Relaxed crystal structures

Zr6MoCl12 (R-3), relaxed in r2SCAN:
{"group": "R-3", "cell": {"a": 13.659, "c": 9.121}, "sites": [["Zr", "18f", 0.1631, 0.0438, 0.1679], ["Mo", "3a", 0, 0, 0], ["Cl", "18f", 0.1294, 0.1773, 0.3307], ["Cl", "18f", 0.3026, 0.2213, 0.0048]]}

BeZr6Cl12 (R-3), relaxed in r2SCAN:
{"group": "R-3", "cell": {"a": 13.249, "c": 8.996}, "sites": [["Zr", "18f", 0.159, 0.043, 0.1517], ["Be", "3a", 0, 0, 0], ["Cl", "18f", 0.1283, 0.1763, 0.3249], ["Cl", "18f", 0.3084, 0.2263, 0.0033]]}

Hf6CCl12 (R-3), relaxed in r2SCAN:
{"group": "R-3", "cell": {"a": 12.93, "c": 8.885}, "sites": [["Hf", "18f", 0.1531, 0.0415, 0.143], ["C", "3a", 0, 0, 0], ["Cl", "18f", 0.1279, 0.1767, 0.3235], ["Cl", "18f", 0.3118, 0.2283, 0.0049]]}

BeZr6I12 (R-3), relaxed in r2SCAN:
{"group": "R-3", "cell": {"a": 14.85, "c": 10.259}, "sites": [["Zr", "18f", 0.1478, 0.0416, 0.1356], ["Be", "3a", 0, 0, 0], ["I", "18f", 0.1261, 0.1765, 0.3213], ["I", "18f", 0.3087, 0.228, 0.0026]]}

ZnZr6Cl12 (R-3), relaxed in r2SCAN:
{"group": "R-3", "cell": {"a": 13.36, "c": 9.105}, "sites": [["Zr", "18f", 0.1653, 0.0452, 0.1608], ["Zn", "3a", 0, 0, 0], ["Cl", "18f", 0.1288, 0.1771, 0.3267], ["Cl", "18f", 0.3078, 0.2264, 0.0032]]}

Zr6CCl12 (R-3), relaxed in r2SCAN:
{"group": "R-3", "cell": {"a": 13.09, "c": 8.961}, "sites": [["Zr", "18f", 0.154, 0.0414, 0.1445], ["C", "3a", 0, 0, 0], ["Cl", "18f", 0.1281, 0.1764, 0.3245], ["Cl", "18f", 0.3118, 0.2284, 0.0047]]}

Zr6CBr12 (R-3), relaxed in r2SCAN:
{"group": "R-3", "cell": {"a": 13.728, "c": 9.504}, "sites": [["Zr", "18f", 0.149, 0.0414, 0.136], ["C", "3a", 0, 0, 0], ["Br", "18f", 0.1264, 0.1762, 0.3215], ["Br", "18f", 0.3116, 0.2292, 0.0027]]}

Hf6CI12 (R-3), relaxed in r2SCAN:
{"group": "R-3", "cell": {"a": 14.782, "c": 10.33}, "sites": [["Hf", "18f", 0.1373, 0.0393, 0.1236], ["C", "3a", 0, 0, 0], ["I", "18f", 0.1235, 0.1739, 0.3138], ["I", "18f", 0.3028, 0.2249, 0.0003]]}

BeZr6Cl12 (R-3), relaxed in r2SCAN:
{"group": "R-3", "cell": {"a": 9.705, "c": 18.006}, "sites": [["Zr", "18f", 0.2141, 0.0389, 0.0733], ["Be", "3a", 0, 0, 0], ["Cl", "18f", 0.1947, 0.2349, 0.1663], ["Cl", "18f", 0.2736, 0.8519, 0.0006]]}

BeZr6Cl12 (P-1), relaxed in r2SCAN:
{"group": "P-1", "cell": {"a": 8.213, "b": 8.201, "c": 8.197, "alpha": 96.12, "beta": 72.34, "gamma": 90.11}, "sites": [["Be", "1a", 0, 0, 0], ["Zr", "2i", 0.2672, 0.9064, -0.0001], ["Zr", "2i", 0.0934, 0.2675, 0.0003], ["Zr", "2i", 0.905, 0.0328, 0.2996], ["Cl", "2i", 0.4022, 0.1923, 0.0023], ["Cl", "2i", 0.8081, 0.4014, -0.0032], ["Cl", "2i", 0.1928, 0.9308, 0.336], ["Cl", "2i", 0.6073, 0.1393, 0.324], ["Cl", "2i", 0.0041, 0.3274, 0.3269], ["Cl", "2i", 0.796, 0.7413, 0.3261]]}
